Relaxed structures: P-3m1 CaMg2Sb2(0001) on F-43m SiGe(110)

5 cells of CaMg2Sb2(0001) on 4 of SiGe(110), with [1-100] along [1-10]; the film is strained by −2.9% and −4.9% in the plane and +2.5% along its normal. The learned potential PET-MAD placed the film on the substrate, for up to three pairs of terminations. DFT then relaxed up to 6 Å on each side of the interface, with the rest of the substrate held and the rest of the film rigid, and the same atoms of each slab alone.

The interface (15 Ca, 48 Ge, 8 H, 30 Mg, 30 Sb and 48 Si atoms), relaxed in r2SCAN+rVV10:
179
Lattice="-7.8213 0 0 -3.9106 -11.061 0 0 0 60.48" pbc="T T F"
H -7.808 -10.541 7.214
H -3.897 -10.541 7.214
H -9.77 -7.421 7.185
H -5.859 -7.421 7.185
H -7.808 -5.011 7.214
H -3.897 -5.011 7.214
H -5.859 -1.89 7.185
H -1.949 -1.89 7.185
Si -7.814 -9.662 8.422
Si -3.903 -9.662 8.422
Ge -9.769 -8.313 8.437
Ge -5.858 -8.313 8.437
Si -7.814 -4.132 8.422
Si -3.903 -4.132 8.422
Ge -5.858 -2.783 8.437
Ge -1.948 -2.783 8.437
Ge -11.725 -11.059 10.357
Ge -7.814 -11.059 10.357
Si -9.771 -6.908 10.356
Si -5.86 -6.908 10.356
Ge -7.814 -5.528 10.357
Ge -3.903 -5.528 10.357
Si -5.86 -1.377 10.356
Si -1.95 -1.377 10.356
Si -7.819 -9.677 12.31
Si -3.908 -9.677 12.31
Ge -9.773 -8.294 12.312
Ge -5.862 -8.294 12.312
Si -7.819 -4.147 12.31
Si -3.908 -4.147 12.31
Ge -5.862 -2.764 12.312
Ge -1.952 -2.764 12.312
Si -9.777 -6.913 14.265
Si -5.866 -6.913 14.265
Ge -7.821 -5.53 14.265
Ge -3.911 -5.53 14.265
Si -5.866 -1.383 14.265
Si -1.955 -1.383 14.265
Ge -3.911 0 14.265
Ge 0 0 14.265
Si -7.821 -9.678 16.221
Si -3.911 -9.678 16.221
Ge -9.777 -8.296 16.221
Ge -5.866 -8.296 16.221
Si -7.821 -4.148 16.221
Si -3.911 -4.148 16.221
Ge -5.866 -2.765 16.221
Ge -1.955 -2.765 16.221
Si -9.777 -6.913 18.176
Si -5.866 -6.913 18.176
Ge -7.821 -5.53 18.176
Ge -3.911 -5.53 18.176
Si -5.866 -1.383 18.176
Si -1.955 -1.383 18.176
Ge -3.911 0 18.176
Ge 0 0 18.176
Si -7.821 -9.678 20.131
Si -3.911 -9.678 20.131
Ge -9.777 -8.296 20.131
Ge -5.866 -8.296 20.131
Si -7.821 -4.148 20.131
Si -3.911 -4.148 20.131
Ge -5.866 -2.765 20.131
Ge -1.955 -2.765 20.131
Si -9.777 -6.913 22.087
Si -5.866 -6.913 22.087
Ge -7.821 -5.53 22.087
Ge -3.911 -5.53 22.087
Si -5.866 -1.383 22.087
Si -1.955 -1.383 22.087
Ge -3.911 0 22.087
Ge 0 0 22.087
Si -7.821 -9.678 24.042
Si -3.911 -9.678 24.042
Ge -9.777 -8.296 24.042
Ge -5.866 -8.296 24.042
Si -7.821 -4.148 24.042
Si -3.911 -4.148 24.042
Ge -5.866 -2.765 24.042
Ge -1.955 -2.765 24.042
Ge -11.726 -11.05 25.994
Si -5.875 -6.898 25.98
Ge -7.839 -5.535 25.972
Ge -3.914 -5.53 25.983
Si -5.874 -1.392 26.049
Si -1.96 -1.371 26.022
Ge -3.925 -0.002 25.989
Si -9.787 -6.929 26.065
Si -7.805 -9.668 27.931
Si -3.949 -9.678 27.948
Ge -5.878 -8.265 27.911
Si -7.83 -4.158 27.924
Si -3.928 -4.143 27.947
Ge -1.964 -2.78 27.971
Ge -9.783 -8.3 28.082
Ge -5.89 -2.764 28.065
Ge -3.986 -5.6 29.78
Ge -7.814 -10.955 29.906
Si -5.889 -7.008 29.925
Ge -7.729 -5.44 29.885
Ge -4.02 -10.937 29.958
Si -9.722 -6.751 30.037
Si -1.979 -1.389 29.959
Si -5.923 -1.172 29.988
Mg -7.074 -3.557 31.75
Mg -3.534 -9.686 32.184
Mg -6.829 -7.588 32.257
Mg -3.454 -5.065 32.26
Sb -1.885 -2.758 32.34
Mg -3.346 -0.338 32.379
Sb -9.692 -7.45 32.68
Sb -5.977 -1.051 32.877
Sb -5.862 -5.239 33.537
Sb -5.812 -9.629 33.753
Ca -8.469 -5.274 35.044
Ca -4.587 -2.939 35.048
Ca -0.617 -0.945 34.996
Ca -8.529 -9.612 35.086
Ca -4.461 -7.376 35.156
Sb -3.214 -5.185 36.948
Sb -3.241 -0.798 36.944
Sb -11.055 -9.664 36.952
Sb -7.16 -7.426 36.978
Sb -7.158 -3.018 36.954
Mg -5.824 -9.642 37.951
Mg -9.735 -7.43 37.951
Mg -5.824 -5.218 37.951
Mg -1.913 -3.005 37.951
Mg -5.824 -0.793 37.951
Mg -11.067 -9.643 39.884
Mg -7.156 -7.431 39.884
Mg -3.246 -5.219 39.884
Mg -7.157 -3.006 39.884
Mg -3.246 -0.794 39.884
Sb -5.837 -9.643 40.881
Sb -9.748 -7.431 40.881
Sb -5.837 -5.218 40.881
Sb -1.927 -3.006 40.881
Sb -5.837 -0.794 40.881
Ca -8.446 -9.643 42.779
Ca -4.535 -7.431 42.779
Ca -8.446 -5.219 42.779
Ca -4.535 -3.006 42.779
Ca -0.624 -0.794 42.779
Sb -11.054 -9.642 44.678
Sb -7.144 -7.43 44.678
Sb -3.233 -5.218 44.678
Sb -7.144 -3.005 44.678
Sb -3.233 -0.793 44.678
Mg -5.824 -9.642 45.674
Mg -9.735 -7.43 45.674
Mg -5.824 -5.218 45.674
Mg -1.913 -3.005 45.674
Mg -5.824 -0.793 45.674
Mg -11.067 -9.643 47.608
Mg -7.156 -7.431 47.608
Mg -3.246 -5.219 47.608
Mg -7.157 -3.006 47.608
Mg -3.246 -0.794 47.608
Sb -5.837 -9.643 48.604
Sb -9.748 -7.431 48.604
Sb -5.837 -5.218 48.604
Sb -1.927 -3.006 48.604
Sb -5.837 -0.794 48.604
Ca -8.434 -9.645 50.484
Ca -4.523 -7.433 50.484
Ca -8.434 -5.22 50.484
Ca -4.523 -3.008 50.484
Ca -0.612 -0.796 50.484
Sb -11.045 -9.645 52.461
Sb -7.134 -7.432 52.461
Sb -3.224 -5.22 52.461
Sb -7.134 -3.008 52.461
Sb -3.224 -0.796 52.461
Mg -5.812 -9.643 53.216
Mg -9.723 -7.43 53.216
Mg -5.812 -5.218 53.216
Mg -1.901 -3.006 53.216
Mg -5.812 -0.794 53.216

The strained slab of P-3m1 CaMg2Sb2(0001) alone (15 Ca, 30 Mg and 30 Sb atoms), relaxed in r2SCAN+rVV10:
75
Lattice="-7.8213 0 0 -3.9106 -11.061 0 0 0 34.56" pbc="T T F"
Mg -3.337 -9.434 6.845
Mg -7.247 -7.222 6.846
Mg -3.338 -5.01 6.847
Mg -7.248 -2.799 6.845
Mg -3.337 -0.586 6.846
Sb -5.922 -9.436 7.601
Sb -9.832 -7.223 7.604
Sb -5.922 -5.011 7.608
Sb -2.012 -2.798 7.602
Sb -5.922 -0.588 7.601
Ca -8.528 -9.439 9.577
Ca -4.618 -7.228 9.579
Ca -8.527 -5.014 9.579
Ca -4.617 -2.802 9.578
Ca -0.706 -0.591 9.577
Sb -11.127 -9.439 11.461
Sb -7.217 -7.227 11.461
Sb -3.306 -5.015 11.461
Sb -7.217 -2.802 11.461
Sb -3.306 -0.59 11.461
Mg -5.893 -9.439 12.451
Mg -9.803 -7.227 12.451
Mg -5.893 -5.015 12.451
Mg -1.982 -2.803 12.451
Mg -5.893 -0.591 12.451
Mg -11.136 -9.44 14.384
Mg -7.225 -7.228 14.384
Mg -3.315 -5.016 14.384
Mg -7.225 -2.804 14.384
Mg -3.315 -0.592 14.384
Sb -5.906 -9.44 15.38
Sb -9.817 -7.228 15.38
Sb -5.906 -5.016 15.38
Sb -1.995 -2.804 15.38
Sb -5.906 -0.592 15.38
Ca -8.515 -9.441 17.279
Ca -4.604 -7.228 17.279
Ca -8.515 -5.016 17.279
Ca -4.604 -2.804 17.279
Ca -0.693 -0.592 17.279
Sb -11.123 -9.439 19.177
Sb -7.213 -7.227 19.177
Sb -3.302 -5.015 19.177
Sb -7.213 -2.803 19.177
Sb -3.302 -0.591 19.177
Mg -5.893 -9.439 20.174
Mg -9.803 -7.227 20.174
Mg -5.893 -5.015 20.174
Mg -1.982 -2.803 20.174
Mg -5.893 -0.591 20.174
Mg -11.136 -9.44 22.108
Mg -7.225 -7.228 22.108
Mg -3.315 -5.016 22.108
Mg -7.225 -2.804 22.108
Mg -3.315 -0.592 22.108
Sb -5.906 -9.44 23.104
Sb -9.817 -7.228 23.104
Sb -5.906 -5.016 23.104
Sb -1.995 -2.804 23.104
Sb -5.906 -0.592 23.104
Ca -8.502 -9.442 24.984
Ca -4.592 -7.23 24.984
Ca -8.502 -5.018 24.984
Ca -4.592 -2.806 24.984
Ca -0.681 -0.593 24.984
Sb -11.114 -9.442 26.961
Sb -7.203 -7.23 26.961
Sb -3.292 -5.018 26.961
Sb -7.203 -2.805 26.961
Sb -3.292 -0.593 26.961
Mg -5.881 -9.44 27.715
Mg -9.791 -7.228 27.715
Mg -5.881 -5.016 27.715
Mg -1.97 -2.804 27.715
Mg -5.881 -0.591 27.715
